Relaxed structures from a DFT study of F on N's site next to interstitial H in GaN (P63mc)

They can include metastable forms, forms that only their symmetry keeps from distorting, and reference structures, such as a clean host or a free molecule. Many lattices were held, and may come from another functional. Learned potentials proposed many of the starting structures, and made any amorphous part.

A supercell with the defect (1 F, 36 Ga, 1 H and 35 N atoms, charge +1), relaxed in r2SCAN:
73
Lattice="-7.9599 2.7574 5.1846 7.9599 -2.7574 5.1846 4.7759 8.2721 5.1846" pbc="T T T"
N 0.001 1.826 1.962
Ga -1.606 0.936 2.579
Ga 1.589 0.904 2.603
N 6.391 -1.818 4.519
N -1.64 0.998 4.538
N 0.027 3.636 4.544
N -3.197 3.712 4.546
N 1.595 0.851 4.564
N 4.78 0.923 4.552
N 3.166 3.656 4.567
Ga 3.147 7.375 5.109
Ga 4.813 -0.91 5.179
Ga 0.01 1.811 5.188
Ga 3.184 1.825 5.202
Ga 6.377 1.826 5.194
Ga -3.223 1.901 5.19
Ga -1.559 4.535 5.19
Ga 1.589 4.585 5.195
Ga 4.762 4.57 5.156
N 3.116 7.392 7.047
N 4.768 -0.905 7.13
N -3.188 1.843 7.134
N 0.009 1.84 7.133
N 6.37 1.832 7.14
N -1.586 4.58 7.142
N 1.595 4.601 7.148
N 4.782 4.6 7.138
N 7.959 4.593 7.135
N -0.02 7.356 7.13
N 6.378 7.353 7.114
N 3.186 1.858 7.151
N -4.785 4.586 7.152
Ga 4.731 6.473 7.442
Ga -1.583 0.944 7.767
Ga 1.599 0.95 7.796
Ga 4.773 0.931 7.78
Ga 7.959 0.91 7.78
Ga -3.184 3.679 7.788
Ga 0.007 3.674 7.785
Ga 3.19 3.696 7.789
Ga 6.377 3.665 7.779
Ga 9.541 3.657 7.771
Ga -4.804 6.411 7.81
Ga -1.578 6.407 7.802
Ga 1.574 6.441 7.753
Ga 7.967 6.428 7.768
Ga 0.019 9.185 7.79
F 4.398 6.932 9.303
N 1.607 0.952 9.74
N 6.423 3.592 9.721
N 0.02 3.681 9.736
N 3.233 3.74 9.748
N 9.546 3.655 9.706
N -1.602 6.419 9.743
N 1.546 6.444 9.714
N 8.026 6.415 9.713
N -3.19 9.194 9.736
N 0 9.193 9.733
Ga -1.579 10.135 10.328
Ga 0.012 1.846 10.379
Ga 3.188 1.869 10.387
Ga 1.603 4.609 10.378
Ga 7.969 4.577 10.362
H 5.634 5.887 10.44
Ga -0.049 7.358 10.375
Ga 2.934 7.518 10.417
Ga 4.876 4.436 10.485
Ga 6.52 7.337 10.462
N 1.59 4.586 12.322
N 3.193 7.348 12.302
N 4.761 4.548 12.406
N 6.382 7.376 12.383
Ga 4.789 6.416 12.956

A supercell with the defect (1 F, 36 Ga, 1 H and 35 N atoms, charge +1), relaxed in HSE06:
73
Lattice="-7.9599 2.7574 5.1846 7.9599 -2.7574 5.1846 4.7759 8.2721 5.1846" pbc="T T T"
N 0.001 1.826 1.963
Ga -1.606 0.936 2.578
Ga 1.589 0.904 2.602
N 6.391 -1.818 4.519
N -1.64 0.996 4.539
N 0.027 3.637 4.545
N -3.196 3.71 4.547
N 1.595 0.853 4.565
N 4.78 0.923 4.552
N 3.166 3.656 4.567
Ga 3.146 7.375 5.108
Ga 4.815 -0.911 5.178
Ga 0.009 1.813 5.188
Ga 3.186 1.827 5.202
Ga 6.377 1.826 5.194
Ga -3.222 1.9 5.189
Ga -1.559 4.536 5.188
Ga 1.589 4.585 5.194
Ga 4.762 4.57 5.153
N 3.117 7.391 7.046
N 4.769 -0.905 7.13
N -3.188 1.843 7.135
N 0.009 1.839 7.135
N 6.37 1.833 7.141
N -1.585 4.58 7.143
N 1.596 4.602 7.149
N 4.781 4.602 7.136
N 7.959 4.594 7.136
N -0.019 7.356 7.132
N 6.376 7.352 7.112
N 3.187 1.858 7.152
N -4.784 4.585 7.152
Ga 4.731 6.474 7.436
Ga -1.583 0.944 7.767
Ga 1.599 0.949 7.796
Ga 4.774 0.93 7.779
Ga 7.96 0.91 7.779
Ga -3.183 3.679 7.787
Ga 0.008 3.674 7.785
Ga 3.191 3.696 7.788
Ga 6.376 3.665 7.779
Ga 9.54 3.657 7.772
Ga -4.804 6.41 7.809
Ga -1.577 6.406 7.803
Ga 1.575 6.442 7.752
Ga 7.967 6.429 7.767
Ga 0.019 9.185 7.791
F 4.394 6.928 9.3
N 1.606 0.95 9.74
N 6.421 3.593 9.722
N 0.021 3.681 9.737
N 3.232 3.737 9.75
N 9.545 3.657 9.707
N -1.602 6.419 9.744
N 1.547 6.445 9.715
N 8.025 6.417 9.715
N -3.19 9.194 9.736
N 0.001 9.193 9.735
Ga -1.578 10.134 10.325
Ga 0.012 1.846 10.378
Ga 3.187 1.865 10.386
Ga 1.603 4.609 10.378
Ga 7.966 4.578 10.362
H 5.624 5.891 10.442
Ga -0.049 7.358 10.375
Ga 2.933 7.519 10.415
Ga 4.874 4.427 10.489
Ga 6.53 7.344 10.466
N 1.591 4.587 12.323
N 3.191 7.349 12.3
N 4.762 4.546 12.408
N 6.384 7.376 12.383
Ga 4.788 6.416 12.953

A supercell with the defect (1 F, 36 Ga, 1 H and 35 N atoms, charge +1), relaxed in PBEsol:
73
Lattice="-7.9599 2.7574 5.1846 7.9599 -2.7574 5.1846 4.7759 8.2721 5.1846" pbc="T T T"
N 0 1.826 1.963
Ga -1.606 0.936 2.581
Ga 1.589 0.905 2.603
N 6.39 -1.819 4.52
N -1.643 1.002 4.539
N 0.028 3.635 4.544
N -3.198 3.712 4.546
N 1.599 0.859 4.563
N 4.78 0.923 4.552
N 3.167 3.658 4.568
Ga 3.146 7.374 5.11
Ga 4.812 -0.911 5.18
Ga 0.01 1.812 5.188
Ga 3.187 1.827 5.203
Ga 6.377 1.825 5.195
Ga -3.225 1.901 5.191
Ga -1.559 4.532 5.19
Ga 1.588 4.585 5.196
Ga 4.763 4.571 5.155
N 3.118 7.39 7.05
N 4.768 -0.906 7.13
N -3.189 1.842 7.135
N 0.008 1.839 7.134
N 6.369 1.831 7.141
N -1.586 4.579 7.143
N 1.594 4.6 7.148
N 4.782 4.599 7.139
N 7.959 4.592 7.135
N -0.02 7.355 7.131
N 6.38 7.353 7.111
N 3.186 1.856 7.152
N -4.784 4.585 7.151
Ga 4.734 6.473 7.44
Ga -1.583 0.944 7.768
Ga 1.598 0.949 7.795
Ga 4.773 0.929 7.78
Ga 7.959 0.91 7.78
Ga -3.183 3.679 7.788
Ga 0.007 3.673 7.786
Ga 3.189 3.694 7.788
Ga 6.377 3.663 7.78
Ga 9.54 3.656 7.773
Ga -4.804 6.41 7.811
Ga -1.578 6.406 7.802
Ga 1.574 6.44 7.753
Ga 7.967 6.427 7.767
Ga 0.018 9.184 7.788
F 4.429 6.975 9.307
N 1.605 0.95 9.739
N 6.423 3.587 9.721
N 0.02 3.68 9.737
N 3.228 3.736 9.747
N 9.545 3.656 9.708
N -1.601 6.419 9.743
N 1.55 6.442 9.713
N 8.023 6.415 9.713
N -3.191 9.194 9.734
N 0 9.193 9.732
Ga -1.579 10.134 10.326
Ga 0.011 1.845 10.38
Ga 3.186 1.867 10.387
Ga 1.603 4.608 10.379
Ga 7.965 4.576 10.363
H 5.624 5.883 10.432
Ga -0.047 7.358 10.375
Ga 2.932 7.522 10.419
Ga 4.871 4.426 10.484
Ga 6.523 7.346 10.459
N 1.59 4.586 12.323
N 3.19 7.348 12.303
N 4.761 4.544 12.407
N 6.381 7.374 12.379
Ga 4.787 6.414 12.952

A supercell with the defect (1 F, 36 Ga, 1 H and 35 N atoms, charge +1), relaxed in RPBE:
73
Lattice="-7.9599 2.7574 5.1846 7.9599 -2.7574 5.1846 4.7759 8.2721 5.1846" pbc="T T T"
N 0 1.826 1.963
Ga -1.606 0.936 2.58
Ga 1.589 0.905 2.602
N 6.391 -1.817 4.52
N -1.639 0.998 4.537
N 0.027 3.635 4.543
N -3.199 3.714 4.544
N 1.594 0.853 4.561
N 4.778 0.925 4.55
N 3.163 3.656 4.569
Ga 3.145 7.375 5.109
Ga 4.812 -0.91 5.178
Ga 0.01 1.811 5.188
Ga 3.182 1.824 5.202
Ga 6.376 1.825 5.193
Ga -3.225 1.902 5.189
Ga -1.56 4.534 5.188
Ga 1.586 4.586 5.196
Ga 4.761 4.568 5.153
N 4.767 -0.905 7.129
N -3.187 1.843 7.133
N 0.008 1.84 7.133
N 6.369 1.831 7.138
N -1.587 4.58 7.14
N 1.593 4.602 7.149
N 4.783 4.595 7.137
N 7.96 4.593 7.134
N -0.022 7.357 7.129
N 3.117 7.391 7.052
N 6.381 7.353 7.112
N 3.185 1.859 7.151
N -4.785 4.586 7.15
Ga 4.735 6.469 7.43
Ga -1.583 0.944 7.768
Ga 4.772 0.931 7.778
Ga 7.958 0.91 7.779
Ga 1.598 0.952 7.797
Ga -3.184 3.68 7.786
Ga 0.006 3.674 7.785
Ga 3.189 3.696 7.787
Ga 6.378 3.664 7.777
Ga 9.54 3.657 7.773
Ga -4.808 6.41 7.811
Ga -1.58 6.408 7.798
Ga 1.573 6.442 7.752
Ga 7.968 6.428 7.765
Ga 0.017 9.186 7.787
F 4.432 6.917 9.327
N 1.607 0.955 9.74
N 6.421 3.59 9.717
N 0.02 3.681 9.736
N 3.231 3.746 9.745
N 9.544 3.656 9.708
N -1.603 6.418 9.74
N 1.547 6.442 9.712
N 8.025 6.417 9.709
N -3.19 9.194 9.738
N 0.001 9.193 9.731
Ga -1.577 10.138 10.325
Ga 0.011 1.847 10.381
Ga 3.188 1.875 10.386
Ga 1.602 4.61 10.378
Ga 7.962 4.58 10.36
Ga -0.05 7.358 10.373
Ga 2.928 7.52 10.424
Ga 4.872 4.442 10.48
H 5.671 5.867 10.477
Ga 6.516 7.339 10.458
N 1.588 4.586 12.321
N 3.193 7.346 12.307
N 4.755 4.547 12.407
N 6.379 7.38 12.383
Ga 4.79 6.415 12.954
